Relaxed point defects in Ac2Mo3O12 (C2/c)

Each is one defect in a periodic cell, named by the atoms that it adds and removes. Nearby atoms may have rearranged, and its site needn't be the most stable one. Unless it was free, the lattice is the bulk crystal's, which may come from another functional.

Tc in place of one Mo atom (Ac12Mo17O72Tc, charge -1, atomic moments summing to 1.8 μB), loosely relaxed in HSE06:
102
Lattice="0 12.255 0 3.8595 0 -11.6699 -11.6207 6.1275 -0.0051" pbc="T T T"
O 3.251 3.392 -11.305
O -0.627 9.503 -11.297
O -4.504 15.633 -11.301
O -1.452 6.711 -11.2
O -5.323 12.83 -11.204
O 2.432 12.831 -11.218
Mo 0.983 1.578 -10.812
Mo -2.898 7.711 -10.785
Mo -6.769 13.826 -10.797
Ac -6.796 7.647 -10.619
Ac 0.952 7.638 -10.603
Ac -2.928 13.763 -10.615
O -4.358 6.807 -10.498
O 3.386 6.8 -10.507
O -0.482 12.941 -10.512
O -1.458 3.667 -10.223
O -5.306 9.768 -10.193
O 2.436 9.773 -10.199
O 1.301 2.361 -9.296
O -2.59 8.489 -9.255
O -6.458 14.606 -9.275
O -7.369 5.588 -9.224
O 0.314 5.628 -9.194
O -3.506 11.733 -9.204
Mo -1.012 4.606 -8.769
Mo -4.84 10.728 -8.764
Mo -8.702 16.85 -8.765
O -6.158 11.763 -8.352
O -2.338 5.623 -8.325
O -7.187 8.489 -8.279
O 0.553 8.515 -8.252
O 1.604 11.76 -8.345
O -3.262 14.635 -8.257
O -0.537 3.649 -7.344
O -4.407 9.808 -7.293
O -8.258 15.914 -7.31
O -9.243 12.988 -7.118
O -1.515 12.976 -6.971
Ac 0.956 1.507 -6.9
Ac -2.952 7.637 -6.874
Ac -6.802 13.727 -6.867
O -5.467 7.07 -6.793
Mo 0.918 7.717 -6.744
Mo -6.994 7.882 -6.655
Mo -2.958 13.901 -6.7
O -8.25 6.654 -6.289
O -0.527 6.719 -6.321
O -8.957 9.249 -6.326
O -4.368 12.857 -6.279
O -1.355 9.492 -6.182
O -5.15 15.569 -6.199
O -2.534 2.816 -5.477
O 1.327 8.869 -5.494
O -3.398 5.56 -5.393
O -6.606 9.102 -5.399
O 0.499 11.652 -5.383
O -7.195 11.751 -5.391
Tc -8.495 10.476 -5.055
Mo -4.771 4.488 -4.955
O 1.512 5.186 -4.891
Mo -0.938 10.655 -4.949
Ac -0.808 4.644 -4.781
Ac -4.871 10.802 -4.765
Ac -8.711 16.862 -4.789
O -6.251 5.345 -4.664
O -2.384 11.562 -4.637
O 0.493 2.394 -4.376
O -3.385 8.612 -4.357
O -7.227 14.747 -4.358
O -4.439 3.747 -3.408
O -1.589 6.651 -3.365
O -8.437 9.894 -3.365
O -0.602 9.875 -3.424
O -9.307 6.611 -3.342
O -5.458 12.775 -3.298
Mo -10.635 7.634 -2.921
Mo -2.914 7.662 -2.92
Mo -6.785 13.806 -2.903
O -4.237 6.642 -2.486
O -0.331 12.731 -2.479
O -1.295 3.775 -2.396
O -5.188 9.895 -2.389
O -8.119 12.828 -2.439
O -9.054 16.013 -2.401
O -10.213 8.569 -1.453
O -2.45 8.598 -1.467
O -6.32 14.756 -1.458
O -7.284 5.444 -1.159
O -11.165 11.593 -1.174
O -3.404 11.566 -1.155
Ac -4.838 4.619 -1.065
Ac -8.722 10.726 -1.145
Ac -0.965 10.733 -1.058
Mo -0.998 4.556 -0.874
Mo -4.871 10.672 -0.866
Mo -8.743 16.795 -0.875
O -10.188 5.539 -0.467
O -2.453 5.555 -0.472
O -6.313 11.677 -0.465
O -3.262 2.748 -0.376
O -7.138 8.873 -0.353
O -11.013 14.995 -0.367
